Relaxed structures from a DFT study of gaseous ICl3; name: iodine trichloride

They can include metastable forms and fragments. An ion may have rearranged or come apart. Learned potentials proposed many of the starting structures.

The neutral form of ICl3 (3 Cl and 1 I atoms, singlet), relaxed in ωB97X-D3(BJ):
4
pbc="F F F"
I -0.155 -0.34 0.477
Cl 0.227 -2.3 -0.888
Cl -0.501 1.699 1.731
Cl 0.429 0.942 -1.32

The cation of ICl3 (3 Cl and 1 I atoms, charge +1, doublet), relaxed in ωB97X-D3(BJ):
4
pbc="F F F"
I -0.175 0.762 0.759
Cl 0.178 -2.019 -1.769
Cl -0.724 1.372 2.845
Cl 0.721 -0.116 -1.835

The anion of ICl3 (3 Cl and 1 I atoms, charge -1, doublet), relaxed in ωB97X-D3(BJ):
4
pbc="F F F"
I -0.093 -0.371 0.531
Cl 0.256 -2.469 -0.778
Cl -0.46 1.643 1.96
Cl 0.298 1.197 -1.713
